Relaxed structures from a DFT study of C on Si's site next to Mg on Si's site in Si3N4 (P63/m)

They can include metastable forms, forms that only their symmetry keeps from distorting, and reference structures, such as a clean host or a free molecule. Many lattices were held, and may come from another functional. Learned potentials proposed many of the starting structures, and made any amorphous part.

A supercell with the defect (1 C, 1 Mg, 96 N and 70 Si atoms, charge -2), relaxed in r2SCAN:
168
Lattice="0 -13.173 0 11.4082 -6.5865 0 -3.8027 6.5865 11.6245" pbc="T T T"
Si 11.16 -17.018 0.746
N 8.664 -15.374 0.734
Si 5.367 -14.719 0.71
Si 10.015 -14.295 0.722
N 5.229 -12.962 0.726
N 8.977 -11.199 0.727
Si 7.389 -10.51 0.725
N 4.818 -8.783 0.728
N 7.598 -8.797 0.748
N -0.012 -8.73 0.722
Si 1.594 -8.091 0.728
Si 9.18 -8.108 0.737
Si 6.222 -7.758 0.73
N 1.407 -6.373 0.728
N 9.02 -6.382 0.738
N 5.182 -4.712 0.713
Si 3.636 -3.851 0.702
N 3.891 -2.239 0.732
N 1.366 -11.015 0.783
N 1.006 -1.963 0.775
C 1.786 -0.788 0.815
N 2.114 -13.395 2.082
N 10.379 -17.572 2.193
Si 7.821 -15.844 2.181
N 6.274 -15.103 2.182
N 9.989 -13.355 2.176
Si 5.184 -12.032 2.165
Si 2.169 -11.614 2.175
Si 9.823 -11.632 2.179
N 3.784 -11.002 2.189
N 6.581 -10.998 2.184
Si 4.004 -9.276 2.18
N 10.019 -8.553 2.194
N 2.437 -8.538 2.183
N 6.204 -6.809 2.186
Si 1.399 -5.413 2.168
Si 8.98 -5.426 2.187
Si 6.009 -5.08 2.165
N 0.012 -4.358 2.162
N 2.789 -4.404 2.159
N 7.601 -4.393 2.181
Si 0.205 -2.644 2.198
N 8.641 -15.363 3.632
Si 5.395 -14.692 3.605
Si 10.022 -14.318 3.627
N 5.188 -12.965 3.626
N 1.369 -11.186 3.646
N 8.987 -11.186 3.631
Si -0.221 -10.483 3.647
Si 7.397 -10.501 3.634
N 0.003 -8.77 3.616
N 4.823 -8.779 3.627
N 7.602 -8.784 3.648
Si 1.594 -8.091 3.633
Si 9.19 -8.101 3.646
Si 6.22 -7.749 3.634
N 1.402 -6.368 3.624
N 9.015 -6.377 3.64
N 5.173 -4.609 3.62
Si 3.586 -3.895 3.598
N 3.787 -2.171 3.609
Si 2.38 -1.175 3.565
N 1.001 -2.194 3.651
N 2.384 -0.208 5.028
Si 5.18 -12.02 5.081
Si 2.207 -11.654 5.086
N 3.799 -10.979 5.085
N 6.588 -11.004 5.085
Si 4.012 -9.263 5.084
N 2.438 -8.542 5.08
N -1.428 -6.791 5.06
N 6.184 -6.788 5.078
Si 1.384 -5.428 5.082
Si 8.986 -5.423 5.094
Si -1.599 -5.073 5.096
Si 6.01 -5.058 5.073
N -0.005 -4.395 5.089
N 2.782 -4.402 5.064
N 7.602 -4.387 5.075
Si 0.198 -2.684 5.1
Si 7.823 -2.665 5.09
N -1.376 -1.96 5.093
N 6.226 -1.97 5.067
N -1.014 2.175 5.097
N 8.624 -15.352 6.537
N 5.213 -12.972 6.531
N 1.385 -11.212 6.543
N 8.99 -11.13 6.528
Si 7.399 -10.486 6.538
N 0.011 -8.776 6.508
N 4.848 -8.786 6.522
N 7.602 -8.768 6.541
Si 1.599 -8.098 6.547
Si 9.195 -8.098 6.546
Si 6.221 -7.736 6.533
N 1.429 -6.37 6.53
N 9.008 -6.379 6.538
N 5.169 -4.628 6.53
Si 3.585 -3.924 6.527
N 1.015 -2.161 6.533
N 3.799 -2.208 6.505
Si 5.39 -1.529 6.523
Si 2.43 -1.162 6.497
Si -0.204 -10.486 6.559
Si -1.381 -7.713 6.561
N -1.356 -6.701 7.873
Si 5.203 -12.027 7.992
N 3.821 -10.989 7.985
N 6.607 -11.006 7.995
Si 4.04 -9.27 7.985
N 2.502 -8.511 7.969
N 6.181 -6.798 7.988
Si 1.351 -5.437 7.997
Si -1.579 -5.07 7.981
Si 6.019 -5.069 7.983
N 0.008 -4.35 8.001
N 2.782 -4.424 7.987
N 7.599 -4.407 7.96
Si 0.216 -2.653 7.995
Si 7.815 -2.671 8.009
N 6.203 -1.99 7.967
N -1.366 -1.94 7.998
N 2.43 -0.233 7.96
Si -2.416 1.167 7.995
Si 2.229 1.491 7.991
N -0.998 2.144 7.994
N 0.183 -8.904 9.409
N 4.867 -8.8 9.439
N 7.621 -8.786 9.447
Si 1.636 -8.138 9.448
Si 6.235 -7.745 9.442
N 1.382 -6.389 9.45
N 5.19 -4.612 9.443
Si 3.597 -3.924 9.435
N 1.023 -2.167 9.45
N 3.813 -2.211 9.434
Si 5.41 -1.535 9.44
Si 2.441 -1.169 9.431
N 5.236 0.197 9.447
N 1.395 1.842 9.443
N -2.892 4.36 9.441
Si 7.419 -10.511 9.456
N -2.409 -4.638 9.483
Si -2.206 -1.499 9.452
N -2.419 0.218 9.453
Si -0.156 2.661 9.451
Mg -1.314 -7.691 9.599
Si 5.197 -12.023 10.902
N 3.818 -10.989 10.899
N 6.597 -10.995 10.913
Si 4.038 -9.266 10.899
N 2.526 -8.487 10.9
N 6.187 -6.774 10.885
Si 1.381 -5.45 10.902
Si 6.034 -5.042 10.902
N -0.015 -4.412 10.911
N 2.781 -4.411 10.89
Si 0.207 -2.69 10.893
Si 7.822 -2.624 10.876
N -1.365 -1.955 10.9
N 6.203 -1.976 10.924
N 2.444 -0.246 10.897
Si -2.401 1.185 10.905
Si 2.229 1.476 10.899
N -0.993 2.155 10.894
Si -1.634 -5.033 11.002
N 7.62 -4.361 10.976
N -1.736 -6.723 11.326
